Relaxed point defects in Sc2WO6 (P321)

Each is one defect in a periodic cell, named by the atoms that it adds and removes. Nearby atoms may have rearranged, and its site needn't be the most stable one. Unless it was free, the lattice is the bulk crystal's, which may come from another functional.

One interstitial H atom (HO54Sc18W9, charge +1), loosely relaxed in r2SCAN:
82
Lattice="8.7372 0 -4.773 -4.3686 7.5667 -4.773 4.3686 7.5667 4.773" pbc="T T T"
Sc 5.658 9.72 -7.192
Sc 5.67 5.338 -7.127
Sc 1.783 7.553 -7.146
O 4.325 4.112 -6.052
O 0.173 6.618 -6.082
O 1.399 9.333 -6.08
O 7.363 9.295 -6.092
O 5.676 11.647 -6.038
O 7.29 4.458 -5.938
O 3.08 6.646 -5.827
O 5.815 6.942 -5.839
O 4.226 9.159 -5.826
Sc 7.105 2.702 -4.765
Sc 2.763 4.791 -4.763
Sc -1.154 7.549 -4.774
W 4.369 7.567 -4.753
Sc 7.582 7.71 -4.799
Sc 2.773 10.335 -4.786
Sc 7.201 12.349 -4.714
H 7.326 5.258 -4.499
O 7.467 0.9 -3.685
O 4.233 5.984 -3.699
O -2.913 8.2 -3.726
O 5.816 8.238 -3.69
O 3.064 8.488 -3.703
O 8.61 13.536 -3.703
O 7.358 5.808 -3.645
O 2.912 3.172 -3.451
O 5.655 3.453 -3.457
O 0.155 8.512 -3.455
O 8.908 8.526 -3.453
O 1.276 11.029 -3.485
O 4.325 11.021 -3.465
O 5.776 13.356 -3.468
O 8.672 3.451 -3.447
O 1.394 5.803 -3.434
O -1.356 5.863 -3.434
O 7.289 10.723 -3.441
Sc 1.298 2.255 -2.376
W 4.369 2.502 -2.394
W 0.019 5.066 -2.366
Sc 5.638 5.306 -2.351
Sc 1.771 7.597 -2.36
Sc 10.489 7.563 -2.412
Sc 5.655 9.808 -2.363
W 0 10.116 -2.422
W 8.735 10.101 -2.351
W 4.372 12.604 -2.389
Sc 1.307 12.893 -2.402
W 8.837 4.955 -2.307
O 8.8 6.616 -1.4
O 3.021 1.675 -1.311
O 1.285 4.113 -1.291
O 4.321 4.106 -1.307
O 7.288 4.41 -1.33
O 0.151 6.646 -1.288
O 7.385 9.262 -1.286
O 10.126 9.303 -1.289
O 1.37 9.354 -1.301
O -0.048 11.688 -1.322
O 5.652 11.68 -1.297
O 2.917 11.963 -1.315
O -0.147 1.569 -1.064
O 3.064 6.653 -1.062
O 5.799 6.907 -1.068
O 4.205 9.16 -1.052
O 1.437 14.454 -1.075
O 11.774 6.646 -1.047
Sc 2.779 4.784 -0.009
W 4.352 7.575 0.009
Sc 7.547 7.569 0.006
Sc 2.744 10.359 0.01
O 4.215 5.99 1.071
O 5.801 8.239 1.069
O 3.049 8.483 1.068
O 2.894 3.164 1.304
O 1.396 5.766 1.327
O 7.394 5.881 1.304
O 8.911 8.505 1.303
O 1.29 11.03 1.353
O 4.271 11.031 1.372
W 4.363 7.546 4.745

One interstitial H atom (HO54Sc18W9, charge -1), relaxed in r2SCAN:
82
Lattice="8.7372 0 -4.773 -4.3686 7.5667 -4.773 4.3686 7.5667 4.773" pbc="T T T"
Sc 5.621 5.375 -7.243
Sc 1.847 7.58 -7.247
Sc 5.641 9.744 -7.248
O 4.317 4.131 -6.096
O 7.285 4.405 -6.085
O 0.176 6.625 -6.083
O 7.372 9.24 -6.096
O 1.424 9.33 -6.097
O 5.65 11.67 -6.083
O 3.072 6.655 -5.846
O 5.81 6.897 -5.843
O 4.231 9.148 -5.843
W 4.37 7.567 -4.785
Sc 7.14 2.762 -4.733
Sc 2.749 4.806 -4.748
Sc 7.571 7.544 -4.748
Sc -1.177 7.582 -4.731
Sc 2.792 10.352 -4.747
Sc 7.146 12.357 -4.729
O 7.433 0.916 -3.786
O -2.921 8.242 -3.788
O 8.604 13.538 -3.791
O 4.225 5.987 -3.707
O 5.81 8.229 -3.704
O 3.074 8.481 -3.707
O 2.936 3.181 -3.463
O 5.647 3.467 -3.454
O 1.393 5.809 -3.467
O 7.383 5.867 -3.468
O 0.183 8.514 -3.453
O 8.889 8.515 -3.459
O 7.283 10.718 -3.45
O 1.289 11.004 -3.462
O 4.336 11.025 -3.465
O 8.673 3.465 -3.443
O -1.335 5.895 -3.442
O 5.775 13.341 -3.436
Sc 1.312 2.282 -2.406
W 4.386 2.512 -2.367
W -0.026 5.045 -2.35
Sc 5.679 5.317 -2.402
Sc 1.765 7.561 -2.4
Sc 10.483 7.558 -2.403
Sc 5.666 9.825 -2.4
W -0.016 10.086 -2.365
W 8.744 10.103 -2.362
Sc 1.321 12.864 -2.408
W 8.754 5.023 -2.347
W 4.383 12.637 -2.344
O 3.022 1.675 -1.327
O 4.327 4.102 -1.296
O 1.32 4.151 -1.321
O 7.278 4.396 -1.294
O 0.172 6.635 -1.293
O 8.851 6.635 -1.322
O 1.39 9.339 -1.294
O 7.394 9.261 -1.292
O 10.151 9.344 -1.324
O -0.061 11.686 -1.328
O 5.66 11.668 -1.29
O 2.935 11.917 -1.32
O 3.07 6.654 -1.068
O 5.811 6.898 -1.066
O 4.229 9.149 -1.067
O -0.035 1.8 -0.944
O 11.543 6.629 -0.92
O 1.586 14.265 -0.939
Sc 2.773 4.788 0.009
W 4.369 7.567 -0.018
Sc 7.573 7.572 0.012
Sc 2.762 10.34 0.011
O 4.232 5.98 1.059
O 5.81 8.24 1.064
O 3.063 8.478 1.059
O 2.916 3.163 1.302
O 1.397 5.791 1.315
O 7.397 5.878 1.313
O 8.911 8.509 1.303
O 1.284 11.026 1.304
O 4.321 11.033 1.312
H 4.35 7.547 2.859
W 4.365 7.559 4.517
